Relaxed structures from a DFT study of C on Si's site next to S on Si's site in Si (Fd-3m)

They can include metastable forms, forms that only their symmetry keeps from distorting, and reference structures, such as a clean host or a free molecule. Many lattices were held, and may come from another functional. Learned potentials proposed many of the starting structures, and made any amorphous part.

A supercell with the defect (1 C, 1 S and 214 Si atoms, charge +1, net moment 1 μB), relaxed in HSE06:
216
Lattice="16.3327 0 0 0 0 16.3327 0 -16.3327 0" pbc="T T T"
Si 0.674 -15.651 0.68
Si 6.102 -15.659 0.668
Si 11.559 -15.647 0.697
Si 3.395 -12.941 0.674
Si 8.841 -12.931 0.687
Si 14.287 -12.92 0.697
Si 0.678 -10.212 0.675
Si 6.124 -10.211 0.678
Si 11.57 -10.202 0.686
Si 3.405 -7.494 0.665
Si 8.851 -7.485 0.677
Si 14.297 -7.463 0.669
Si 0.679 -4.761 0.672
Si 6.133 -4.766 0.665
Si 11.579 -4.756 0.674
Si 3.401 -2.041 0.672
Si 8.851 -2.04 0.675
Si 14.29 -2.036 0.682
Si 4.756 -14.296 2.043
Si 15.65 -14.292 2.048
Si 2.035 -11.585 2.044
Si 7.483 -11.57 2.045
Si 4.763 -8.852 2.036
Si 15.649 -8.851 2.036
Si 10.209 -8.845 2.044
Si 2.042 -6.135 2.022
Si 7.491 -6.124 2.036
Si 12.935 -6.116 2.044
Si 4.774 -3.404 2.022
Si 10.224 -3.395 2.045
Si 15.652 -3.402 2.037
Si 2.041 -0.681 2.036
Si 7.491 -0.677 2.036
Si 12.931 -0.678 2.048
Si 10.202 -14.288 2.059
Si 12.927 -11.563 2.059
Si 3.396 -15.66 3.408
Si 8.859 -15.659 3.425
Si 14.289 -15.651 3.41
Si 0.677 -12.949 3.425
Si 6.126 -12.939 3.402
Si 11.572 -12.933 3.421
Si 3.406 -10.224 3.394
Si 8.85 -10.212 3.404
Si 14.298 -10.219 3.425
Si 0.69 -7.499 3.39
Si 6.134 -7.495 3.394
Si 11.579 -7.487 3.402
Si 3.421 -4.783 3.372
Si 8.863 -4.767 3.394
Si 14.299 -4.756 3.409
Si 6.138 -2.05 3.389
Si 0.684 -2.045 3.394
Si 11.589 -2.038 3.425
Si 15.654 -6.141 4.747
Si 2.062 -3.421 4.721
Si 4.78 -0.681 4.747
Si 2.037 -14.319 4.797
Si 7.485 -14.295 4.772
Si 12.937 -14.298 4.787
Si 4.764 -11.582 4.763
Si 10.208 -11.57 4.773
Si 15.648 -11.605 4.802
Si 2.043 -8.867 4.753
Si 7.492 -8.853 4.764
Si 12.935 -8.845 4.774
Si 4.775 -6.136 4.752
Si 10.22 -6.125 4.764
Si 7.505 -3.403 4.753
Si 12.959 -3.398 4.799
Si 10.244 -0.677 4.802
Si 15.657 -0.685 4.76
Si 6.12 -15.659 6.131
Si 3.397 -12.936 6.131
Si 8.853 -12.94 6.132
Si 0.68 -10.216 6.127
Si 6.133 -10.224 6.122
Si 11.578 -10.214 6.132
Si 3.422 -7.517 6.105
Si 8.863 -7.494 6.122
Si 14.299 -7.479 6.132
Si 0.737 -4.809 6.08
Si 6.156 -4.783 6.105
Si 11.576 -4.757 6.131
Si 3.448 -2.097 6.079
Si 8.855 -2.041 6.127
Si 0.654 -15.689 6.172
Si 11.63 -15.662 6.189
Si 14.3 -12.991 6.189
Si 14.331 -2.015 6.173
Si 15.725 -3.457 7.435
Si 2.094 -0.751 7.433
Si 4.73 -14.319 7.49
Si 10.219 -14.297 7.497
Si 2.039 -11.573 7.489
Si 7.483 -11.586 7.493
Si 12.935 -11.581 7.498
Si 4.774 -8.867 7.484
Si 15.651 -8.853 7.487
Si 10.224 -8.844 7.493
Si 2.061 -6.168 7.466
Si 7.505 -6.135 7.485
Si 12.958 -6.091 7.491
Si 4.807 -3.422 7.466
Si 10.211 -3.4 7.489
Si 7.492 -0.68 7.487
Si 15.642 -14.374 7.609
Si 13.014 -0.672 7.609
S 0.81 -2.17 8.717
Si 6.102 -12.949 8.85
Si 3.4 -10.216 8.847
Si 8.851 -10.212 8.848
Si 0.683 -7.494 8.844
Si 6.137 -7.499 8.838
Si 3.448 -4.809 8.79
Si 8.856 -4.761 8.848
Si 6.133 -2.044 8.844
Si 3.356 -15.689 8.874
Si 8.847 -15.65 8.853
Si 0.675 -12.928 8.852
Si 11.571 -12.933 8.858
Si 14.29 -10.208 8.853
Si 11.589 -7.464 8.851
Si 14.328 -4.717 8.875
Si 11.567 -2.037 8.852
Si 14.398 -15.758 9.138
Si 2.093 -3.456 10.135
Si 1.919 -14.374 10.217
Si 7.478 -14.292 10.21
Si 4.725 -11.605 10.211
Si 10.208 -11.569 10.218
Si 15.643 -11.569 10.217
Si 2.04 -8.853 10.208
Si 7.491 -8.852 10.211
Si 12.93 -8.841 10.21
Si 4.78 -6.141 10.207
Si 10.245 -6.086 10.212
Si 15.654 -6.129 10.205
Si 7.491 -3.402 10.208
Si 13.012 -3.279 10.217
Si 4.766 -0.684 10.203
Si 10.208 -0.672 10.217
Si 12.917 -14.279 10.253
C 15.287 -0.315 10.574
Si 0.39 -15.759 11.463
Si 0.652 -4.717 11.531
Si 3.355 -2.015 11.53
Si 14.398 -1.751 11.462
Si 6.118 -15.651 11.571
Si 11.541 -15.628 11.593
Si 3.339 -12.99 11.559
Si 8.83 -12.92 11.573
Si 14.266 -12.902 11.593
Si 0.674 -10.208 11.571
Si 6.101 -10.219 11.562
Si 11.559 -10.192 11.574
Si 3.394 -7.479 11.56
Si 8.858 -7.462 11.562
Si 14.288 -7.48 11.572
Si 6.119 -4.756 11.561
Si 11.629 -4.699 11.56
Si 8.846 -2.036 11.571
Si 15.642 -3.279 12.848
Si 1.918 -0.672 12.847
Si 4.741 -14.298 12.923
Si 10.18 -14.273 12.948
Si 15.607 -14.279 12.943
Si 2.03 -11.58 12.924
Si 7.468 -11.562 12.934
Si 12.911 -11.541 12.949
Si 4.753 -8.844 12.925
Si 10.201 -8.829 12.933
Si 15.65 -8.841 12.929
Si 2.036 -6.09 12.902
Si 7.484 -6.115 12.925
Si 12.936 -6.102 12.923
Si 4.728 -3.398 12.9
Si 10.218 -3.391 12.925
Si 7.478 -0.678 12.929
Si 12.917 -0.636 12.942
Si 3.338 -15.662 14.23
Si 14.3 -4.699 14.23
Si 8.831 -15.648 14.3
Si 14.267 -15.628 14.319
Si 0.67 -12.933 14.288
Si 6.107 -12.933 14.288
Si 11.558 -12.919 14.302
Si 3.395 -10.214 14.281
Si 8.842 -10.202 14.29
Si 14.286 -10.191 14.301
Si 0.677 -7.464 14.271
Si 6.125 -7.485 14.282
Si 11.572 -7.468 14.288
Si 3.396 -4.757 14.284
Si 8.852 -4.756 14.281
Si 0.676 -2.037 14.294
Si 6.101 -2.038 14.27
Si 11.571 -2.032 14.289
Si 2.03 -14.297 15.64
Si 2.035 -8.843 15.636
Si 4.763 -6.125 15.639
Si 15.648 -6.086 15.616
Si 2.039 -3.4 15.649
Si 7.482 -3.395 15.635
Si 12.936 -3.39 15.641
Si 4.725 -0.677 15.615
Si 7.469 -14.288 15.658
Si 12.912 -14.273 15.68
Si 4.753 -11.569 15.652
Si 10.199 -11.56 15.661
Si 15.641 -11.569 15.651
Si 7.482 -8.844 15.651
Si 12.927 -8.829 15.659
Si 10.208 -6.115 15.651
Si 10.208 -0.67 15.652
Si 15.643 -0.671 15.652
